Relaxed structures from a DFT study of pyridine adsorbed on fluorinated α-Al2O3(0001), with 15.3 bridging F per nm²

They can include metastable forms and reference structures, such as a clean host or a free molecule. Learned potentials proposed many of the starting structures, and made any amorphous part.

A slab (Al42C5F42H5NO42), relaxed in r2SCAN+rVV10 with the first 28 atoms held:
137
Lattice="12.5758 0 0 -6.2879 10.891 0 0 0 27" pbc="T T F"
F 10.91 0.639 5
F 1.387 1.123 5.001
F 3.873 1.349 5.001
F 6.419 2.195 5.001
F 9.472 2.679 5
F -0.618 2.905 5
F 1.928 3.751 5
F 4.981 4.235 5
F 7.466 4.461 5
F -2.563 5.307 5
F 0.489 5.791 5
F 2.975 6.017 5
F 5.521 6.863 5
F -4.002 7.347 5
F -1.516 7.573 5
F 1.03 8.419 5.001
F 4.082 8.903 5
F 6.568 9.129 5
F -3.462 9.975 5
F -0.409 10.459 5
F 2.077 10.684 5
Al 5.391 1.038 5.824
Al 0.899 2.593 5.824
Al 8.984 4.149 5.824
Al 4.492 5.705 5.824
Al 0.001 7.261 5.824
Al -4.49 8.817 5.824
Al 3.594 10.373 5.824
Al 2.696 0.519 6.153
Al 10.78 2.075 6.152
Al 6.288 3.631 6.153
Al 1.798 5.186 6.152
Al -2.694 6.742 6.152
Al 5.391 8.298 6.152
Al 0.899 9.854 6.152
O 4.28 0.076 7.066
O 6.778 0.555 7.065
O 9.605 0.924 7.066
O -0.212 1.632 7.066
O 2.286 2.112 7.067
O 5.113 2.48 7.066
O 7.874 3.188 7.065
O 10.372 3.668 7.066
O 0.622 4.036 7.066
O 3.381 4.744 7.066
O 5.88 5.224 7.065
O 8.707 5.592 7.065
O -1.11 6.3 7.066
O 1.388 6.78 7.066
O 4.215 7.148 7.065
O 6.975 7.856 7.066
O -3.103 8.335 7.066
O -0.277 8.703 7.066
O 2.483 9.412 7.066
O 4.982 9.892 7.066
O -4.767 10.259 7.066
Al 0.001 0 7.88
Al 8.084 1.556 7.879
Al 3.594 3.112 7.887
Al -0.897 4.668 7.88
Al 7.187 6.223 7.881
Al 2.696 7.779 7.879
Al -1.796 9.336 7.881
Al 5.389 1.038 8.425
Al 0.901 2.593 8.426
Al 8.985 4.149 8.425
Al 4.492 5.704 8.425
Al 0 7.261 8.425
Al -4.491 8.816 8.426
Al 3.594 10.373 8.425
O 8.362 0.112 9.242
O 11.188 0.482 9.242
O 1.112 0.96 9.242
O 3.869 1.668 9.242
O 6.701 2.037 9.237
O 9.199 2.517 9.241
O -0.621 3.224 9.242
O 2.205 3.593 9.244
O 4.704 4.072 9.239
O 7.465 4.78 9.238
O -2.285 5.15 9.242
O 0.214 5.63 9.242
O 2.971 6.338 9.24
O 5.798 6.707 9.24
O 8.299 7.184 9.243
O -1.52 7.892 9.243
O 1.307 8.263 9.242
O 3.807 8.741 9.241
O 6.564 9.448 9.241
O -3.184 9.817 9.242
O -0.684 10.297 9.242
Al 2.696 0.52 10.164
Al 10.781 2.075 10.162
Al 6.288 3.628 10.156
Al 1.799 5.185 10.162
Al -2.695 6.742 10.162
Al 5.39 8.298 10.159
Al 0.899 9.855 10.162
Al 0.001 0 10.475
Al 8.086 1.557 10.473
Al 3.597 3.112 10.49
Al -0.897 4.668 10.475
Al 7.184 6.222 10.477
Al 2.695 7.78 10.472
Al -1.797 9.335 10.476
F 7.059 0.403 11.312
F 9.599 1.244 11.312
F -0.486 1.467 11.311
F 2.563 1.955 11.311
F 5.121 2.779 11.293
F 7.604 3.027 11.307
F -1.925 3.513 11.312
F 0.617 4.357 11.312
F 3.109 4.588 11.305
F 6.146 5.065 11.291
F 8.7 5.91 11.313
F -1.386 6.135 11.313
F 1.668 6.627 11.312
F 4.208 7.47 11.311
F 6.702 7.695 11.308
F -2.824 8.179 11.313
F -0.282 9.023 11.312
F 2.209 9.247 11.312
F 5.261 9.736 11.312
F -4.773 10.576 11.311
F -2.282 10.802 11.312
H 3.539 5.846 13.889
N 4.784 4.215 14.024
C 4.571 5.532 14.021
H 5.344 7.534 14.145
H 6.197 2.728 14.168
C 6.044 3.803 14.176
C 5.58 6.476 14.165
C 7.124 4.665 14.326
C 6.885 6.032 14.32
H 8.127 4.27 14.436
H 7.701 6.738 14.427

A slab (Al42C5F42H5NO42), relaxed in r2SCAN+rVV10 with the first 28 atoms held:
137
Lattice="12.5758 0 0 -6.2879 10.891 0 0 0 27" pbc="T T F"
F 10.91 0.639 5
F 1.387 1.123 5.001
F 3.873 1.349 5.001
F 6.419 2.195 5.001
F 9.472 2.679 5
F -0.618 2.905 5
F 1.928 3.751 5
F 4.981 4.235 5
F 7.466 4.461 5
F -2.563 5.307 5
F 0.489 5.791 5
F 2.975 6.017 5
F 5.521 6.863 5
F -4.002 7.347 5
F -1.516 7.573 5
F 1.03 8.419 5.001
F 4.082 8.903 5
F 6.568 9.129 5
F -3.462 9.975 5
F -0.409 10.459 5
F 2.077 10.684 5
Al 5.391 1.038 5.824
Al 0.899 2.593 5.824
Al 8.984 4.149 5.824
Al 4.492 5.705 5.824
Al 0.001 7.261 5.824
Al -4.49 8.817 5.824
Al 3.594 10.373 5.824
Al 2.696 0.519 6.153
Al 10.78 2.075 6.152
Al 6.289 3.631 6.152
Al 1.797 5.187 6.153
Al -2.694 6.742 6.152
Al 5.39 8.298 6.152
Al 0.9 9.854 6.153
O 4.279 0.077 7.066
O 6.778 0.557 7.065
O 9.605 0.925 7.065
O -0.212 1.632 7.066
O 2.287 2.112 7.066
O 5.113 2.48 7.066
O 7.873 3.188 7.065
O 10.371 3.668 7.066
O 0.622 4.035 7.066
O 3.381 4.744 7.066
O 5.88 5.223 7.065
O 8.707 5.592 7.066
O -1.11 6.3 7.065
O 1.389 6.779 7.066
O 4.215 7.147 7.066
O 6.975 7.856 7.066
O -3.103 8.336 7.066
O -0.276 8.703 7.065
O 2.484 9.412 7.066
O 4.982 9.892 7.065
O -4.767 10.259 7.066
Al 0.001 0 7.879
Al 8.086 1.556 7.879
Al 3.593 3.113 7.881
Al -0.897 4.668 7.88
Al 7.186 6.223 7.88
Al 2.695 7.779 7.887
Al -1.795 9.336 7.879
Al 5.39 1.039 8.425
Al 0.899 2.594 8.426
Al 8.983 4.149 8.425
Al 4.491 5.706 8.426
Al 0.002 7.26 8.426
Al -4.49 8.816 8.425
Al 3.593 10.371 8.425
O 8.361 0.117 9.237
O 11.188 0.482 9.242
O 1.112 0.961 9.243
O 3.87 1.669 9.243
O 6.697 2.041 9.24
O 9.197 2.518 9.242
O -0.622 3.223 9.242
O 2.205 3.594 9.242
O 4.705 4.074 9.242
O 7.464 4.78 9.242
O -2.286 5.149 9.243
O 0.212 5.626 9.24
O 2.972 6.336 9.244
O 5.802 6.705 9.24
O 8.3 7.185 9.242
O -1.519 7.891 9.241
O 1.307 8.261 9.24
O 3.808 8.74 9.241
O 6.566 9.448 9.241
O -3.184 9.818 9.243
O -0.685 10.296 9.239
Al 2.696 0.519 10.163
Al 10.779 2.074 10.162
Al 6.288 3.631 10.162
Al 1.797 5.188 10.165
Al -2.693 6.742 10.162
Al 5.39 8.297 10.159
Al 0.899 9.854 10.156
Al 0.001 0 10.473
Al 8.083 1.556 10.473
Al 3.593 3.114 10.477
Al -0.897 4.667 10.475
Al 7.187 6.224 10.475
Al 2.696 7.778 10.491
Al -1.795 9.335 10.473
F 7.047 0.405 11.303
F 9.597 1.244 11.312
F -0.488 1.465 11.315
F 2.567 1.956 11.312
F 5.108 2.799 11.312
F 7.599 3.022 11.313
F -1.926 3.512 11.312
F 0.615 4.351 11.31
F 3.106 4.581 11.311
F 6.16 5.069 11.311
F 8.702 5.911 11.312
F -1.383 6.135 11.312
F 1.652 6.625 11.303
F 4.22 7.46 11.302
F 6.704 7.694 11.31
F -2.821 8.18 11.313
F -0.28 9.021 11.308
F 2.216 9.266 11.288
F 5.263 9.736 11.312
F -4.773 10.579 11.312
F -2.281 10.802 11.313
H 4.636 8.611 13.949
N 2.654 8.069 14.032
H 0.625 7.742 14.127
C 3.622 8.986 14.054
H 10.504 0.158 14.181
C 1.399 8.505 14.155
C 3.389 10.35 14.184
C 1.059 9.844 14.295
C 2.077 10.787 14.306
H 8.141 0.952 14.402
H 0.02 10.139 14.38

A slab (Al42C5F42H5NO42), relaxed in r2SCAN+rVV10 with the first 28 atoms held:
137
Lattice="12.5758 0 0 -6.2879 10.891 0 0 0 27" pbc="T T F"
F 10.91 0.639 5
F 1.387 1.123 5.001
F 3.873 1.349 5.001
F 6.419 2.195 5.001
F 9.472 2.679 5
F -0.618 2.905 5
F 1.928 3.751 5
F 4.981 4.235 5
F 7.466 4.461 5
F -2.563 5.307 5
F 0.489 5.791 5
F 2.975 6.017 5
F 5.521 6.863 5
F -4.002 7.347 5
F -1.516 7.573 5
F 1.03 8.419 5.001
F 4.082 8.903 5
F 6.568 9.129 5
F -3.462 9.975 5
F -0.409 10.459 5
F 2.077 10.684 5
Al 5.391 1.038 5.824
Al 0.899 2.593 5.824
Al 8.984 4.149 5.824
Al 4.492 5.705 5.824
Al 0.001 7.261 5.824
Al -4.49 8.817 5.824
Al 3.594 10.373 5.824
Al 2.696 0.519 6.153
Al 10.78 2.074 6.152
Al 6.289 3.631 6.153
Al 1.797 5.186 6.152
Al -2.694 6.742 6.152
Al 5.39 8.298 6.152
Al 0.899 9.854 6.153
O 4.28 0.077 7.066
O 6.779 0.557 7.066
O 9.605 0.924 7.066
O -0.211 1.632 7.066
O 2.287 2.112 7.066
O 5.113 2.48 7.066
O 7.873 3.188 7.066
O 10.372 3.668 7.066
O 0.622 4.036 7.066
O 3.381 4.744 7.066
O 5.88 5.224 7.066
O 8.707 5.591 7.065
O -1.11 6.299 7.065
O 1.389 6.779 7.065
O 4.215 7.147 7.066
O 6.975 7.856 7.065
O -3.103 8.336 7.066
O -0.276 8.703 7.065
O 2.484 9.412 7.065
O 4.982 9.892 7.066
O -4.768 10.259 7.066
Al 0.001 0 7.881
Al 8.086 1.556 7.883
Al 3.594 3.112 7.88
Al -0.898 4.668 7.88
Al 7.187 6.224 7.88
Al 2.695 7.78 7.88
Al -1.795 9.336 7.882
Al 5.391 1.037 8.426
Al 0.899 2.593 8.426
Al 8.983 4.148 8.425
Al 4.492 5.705 8.426
Al 0.001 7.261 8.425
Al -4.49 8.817 8.425
Al 3.594 10.373 8.426
O 8.363 0.114 9.24
O 11.189 0.482 9.242
O 1.113 0.961 9.243
O 3.87 1.669 9.242
O 6.697 2.039 9.241
O 9.197 2.517 9.243
O -0.621 3.224 9.243
O 2.205 3.594 9.243
O 4.705 4.073 9.243
O 7.463 4.78 9.242
O -2.286 5.149 9.241
O 0.214 5.629 9.243
O 2.973 6.335 9.243
O 5.799 6.706 9.242
O 8.298 7.183 9.24
O -1.521 7.89 9.239
O 1.31 8.261 9.238
O 3.81 8.74 9.24
O 6.566 9.448 9.242
O -3.184 9.817 9.242
O -0.685 10.296 9.239
Al 2.697 0.518 10.161
Al 10.779 2.074 10.164
Al 6.289 3.629 10.163
Al 1.798 5.188 10.162
Al -2.695 6.742 10.158
Al 5.391 8.298 10.162
Al 0.901 9.854 10.163
Al 0.001 0 10.476
Al 8.084 1.553 10.481
Al 3.594 3.112 10.475
Al -0.898 4.668 10.474
Al 7.186 6.222 10.474
Al 2.696 7.782 10.475
Al -1.793 9.334 10.479
F 7.046 0.401 11.302
F 9.601 1.242 11.31
F -0.483 1.469 11.311
F 2.567 1.956 11.312
F 5.107 2.798 11.312
F 7.599 3.024 11.312
F -1.925 3.514 11.312
F 0.615 4.359 11.315
F 3.107 4.579 11.313
F 6.158 5.068 11.311
F 8.701 5.911 11.312
F -1.387 6.134 11.312
F 1.67 6.625 11.313
F 4.21 7.466 11.312
F 6.702 7.69 11.312
F -2.832 8.18 11.305
F -0.274 9.007 11.29
F 2.216 9.253 11.302
F 5.263 9.735 11.312
F -4.772 10.578 11.313
F -2.28 10.804 11.31
H 0.221 6.412 14.128
H -2.167 7.165 14.15
H 5.572 0.311 14.221
C -0.035 7.464 14.159
C -1.357 7.884 14.171
H 2.012 8.13 14.171
C 0.966 8.427 14.178
C -1.619 9.247 14.199
H -2.635 9.624 14.205
N 0.732 9.74 14.203
C -0.544 10.129 14.211

A slab (Al42C5F42H5NO42), relaxed in r2SCAN+rVV10 with the first 28 atoms held:
137
Lattice="12.5758 0 0 -6.2879 10.891 0 0 0 27" pbc="T T F"
F 10.91 0.639 5
F 1.387 1.123 5.001
F 3.873 1.349 5.001
F 6.419 2.195 5.001
F 9.472 2.679 5
F -0.618 2.905 5
F 1.928 3.751 5
F 4.981 4.235 5
F 7.466 4.461 5
F -2.563 5.307 5
F 0.489 5.791 5
F 2.975 6.017 5
F 5.521 6.863 5
F -4.002 7.347 5
F -1.516 7.573 5
F 1.03 8.419 5.001
F 4.082 8.903 5
F 6.568 9.129 5
F -3.462 9.975 5
F -0.409 10.459 5
F 2.077 10.684 5
Al 5.391 1.038 5.824
Al 0.899 2.593 5.824
Al 8.984 4.149 5.824
Al 4.492 5.705 5.824
Al 0.001 7.261 5.824
Al -4.49 8.817 5.824
Al 3.594 10.373 5.824
Al 2.696 0.519 6.153
Al 10.78 2.075 6.152
Al 6.289 3.631 6.152
Al 1.797 5.186 6.152
Al -2.693 6.742 6.152
Al 5.39 8.298 6.152
Al 0.899 9.854 6.152
O 4.28 0.076 7.066
O 6.779 0.556 7.065
O 9.605 0.924 7.066
O -0.212 1.632 7.066
O 2.287 2.112 7.066
O 5.113 2.48 7.066
O 7.873 3.188 7.066
O 10.371 3.667 7.066
O 0.622 4.035 7.066
O 3.382 4.744 7.065
O 5.88 5.224 7.066
O 8.706 5.591 7.065
O -1.11 6.299 7.066
O 1.389 6.779 7.065
O 4.215 7.147 7.065
O 6.974 7.856 7.065
O -3.103 8.336 7.066
O -0.276 8.704 7.065
O 2.484 9.412 7.065
O 4.982 9.892 7.066
O -4.768 10.259 7.066
Al 0.001 0.001 7.88
Al 8.085 1.556 7.88
Al 3.593 3.112 7.88
Al -0.898 4.668 7.884
Al 7.187 6.224 7.879
Al 2.696 7.779 7.879
Al -1.795 9.335 7.881
Al 5.39 1.037 8.425
Al 0.899 2.595 8.427
Al 8.984 4.148 8.425
Al 4.492 5.705 8.425
Al 0.001 7.26 8.426
Al -4.49 8.817 8.425
Al 3.595 10.372 8.425
O 8.362 0.113 9.24
O 11.188 0.483 9.242
O 1.113 0.962 9.242
O 3.87 1.669 9.241
O 6.697 2.038 9.242
O 9.197 2.516 9.242
O -0.621 3.225 9.243
O 2.207 3.595 9.242
O 4.706 4.072 9.241
O 7.463 4.779 9.242
O -2.287 5.149 9.24
O 0.214 5.629 9.242
O 2.973 6.335 9.24
O 5.798 6.706 9.242
O 8.297 7.183 9.239
O -1.521 7.892 9.238
O 1.311 8.262 9.237
O 3.809 8.74 9.24
O 6.566 9.448 9.242
O -3.184 9.819 9.242
O -0.684 10.297 9.24
Al 2.697 0.519 10.161
Al 10.78 2.076 10.163
Al 6.288 3.63 10.162
Al 1.796 5.187 10.166
Al -2.695 6.741 10.158
Al 5.39 8.298 10.162
Al 0.9 9.852 10.158
Al 0.001 0.001 10.475
Al 8.085 1.555 10.474
Al 3.593 3.113 10.475
Al -0.896 4.67 10.483
Al 7.186 6.223 10.473
Al 2.695 7.779 10.473
Al -1.794 9.333 10.478
F 7.057 0.4 11.311
F 9.598 1.242 11.312
F -0.486 1.467 11.312
F 2.567 1.956 11.311
F 5.108 2.798 11.311
F 7.598 3.022 11.312
F -1.928 3.513 11.311
F 0.619 4.351 11.308
F 3.111 4.58 11.311
F 6.158 5.068 11.311
F 8.699 5.911 11.312
F -1.39 6.14 11.305
F 1.669 6.625 11.308
F 4.21 7.468 11.312
F 6.701 7.691 11.311
F -2.837 8.182 11.302
F -0.273 9.009 11.291
F 2.216 9.252 11.304
F 5.262 9.736 11.312
F -4.772 10.579 11.312
F -2.279 10.804 11.311
H -2.205 7.137 14.003
N -0.153 7.274 14.063
H 1.87 7.633 14.139
C -1.368 7.824 14.092
C 0.889 8.1 14.164
C -1.594 9.19 14.218
H -2.606 9.578 14.23
C 0.773 9.479 14.292
C -0.497 10.036 14.318
H 5.656 0.217 14.406
H 1.661 10.096 14.359
